Relaxed point defects in Cu2OCl2 (Fddd)

Each is one defect in a periodic cell, named by the atoms that it adds and removes. Nearby atoms may have rearranged, and its site needn't be the most stable one. Unless it was free, the lattice is the bulk crystal's, which may come from another functional.

One Cu vacancy (Cl32Cu31O16, net moment 1 μB), relaxed in r2SCAN:
79
Lattice="-7.6866 9.4585 0 0 18.917 0 15.3733 -9.4585 -9.7129" pbc="T T T"
Cu 11.487 4.707 -9.708
Cu 9.603 2.358 -9.622
Cl 10.485 8.256 -8.98
Cl 6.749 13.038 -8.959
Cl 10.546 -1.135 -8.929
Cl 6.675 3.551 -8.922
O 12.487 5.918 -8.558
O 12.469 -3.517 -8.496
O 8.648 10.658 -8.501
O 8.731 1.337 -8.381
Cl 6.454 17.721 -8.209
Cl 10.519 3.586 -8.023
Cl 6.704 8.309 -8.044
Cl 10.54 13.041 -8.034
Cu 11.501 -2.333 -7.284
Cu 9.612 0.089 -7.275
Cu 5.737 4.766 -7.265
Cu 9.615 9.481 -7.288
Cu 7.701 11.84 -7.282
Cu 5.803 14.238 -7.306
Cu 3.913 16.62 -7.324
Cu 7.714 2.426 -7.233
Cl 8.563 -3.468 -6.532
Cl 4.827 1.198 -6.517
Cl 8.618 5.934 -6.547
Cl 4.783 10.673 -6.53
O 2.845 8.311 -6.069
O 6.727 13.025 -6.077
O 2.912 17.753 -6.097
O 6.693 3.574 -6.048
Cl 8.607 1.18 -5.564
Cl 4.778 5.96 -5.604
Cl 8.694 10.687 -5.614
Cl 4.773 15.353 -5.649
Cu 7.685 -4.714 -4.862
Cu 3.854 0.011 -4.867
Cu 7.696 4.741 -4.865
Cu 1.906 7.102 -4.86
Cu 3.837 9.477 -4.862
Cu 5.794 11.808 -4.861
Cu 1.962 16.537 -4.895
Cu 5.748 2.378 -4.832
Cl -0.978 8.251 -4.096
Cl 2.936 12.977 -4.09
Cl -0.865 17.769 -4.121
Cl 2.926 3.571 -4.044
O 1.018 15.349 -3.67
O 4.793 1.175 -3.624
O 0.966 5.9 -3.634
O 4.844 10.618 -3.643
Cl 2.915 8.254 -3.187
Cl -0.922 13.005 -3.177
Cl 2.897 17.722 -3.211
Cl -0.864 22.393 -3.186
Cu -0.019 16.467 -2.478
Cu 3.768 2.27 -2.389
Cu 1.863 4.684 -2.393
Cu -0.005 7.074 -2.42
Cu -1.91 9.46 -2.419
Cu 1.972 14.179 -2.431
Cu -1.943 18.841 -2.431
Cu -3.801 21.244 -2.408
Cl -2.844 5.889 -1.679
Cl 0.992 10.629 -1.676
Cl -2.926 15.28 -1.678
Cl 1.207 1.145 -1.522
O -1.131 17.506 -1.375
O -0.947 8.272 -1.213
O -4.856 12.94 -1.155
O -4.765 22.447 -1.208
Cl 0.995 15.378 -0.793
Cl -2.853 20.037 -0.773
Cl 0.925 5.873 -0.742
Cl -2.808 10.659 -0.736
Cu -1.978 16.517 -0.096
Cu -3.833 4.74 0
Cu -1.929 7.1 -0.002
Cu 0.007 9.472 -0.006
Cu -5.743 21.274 -0.004
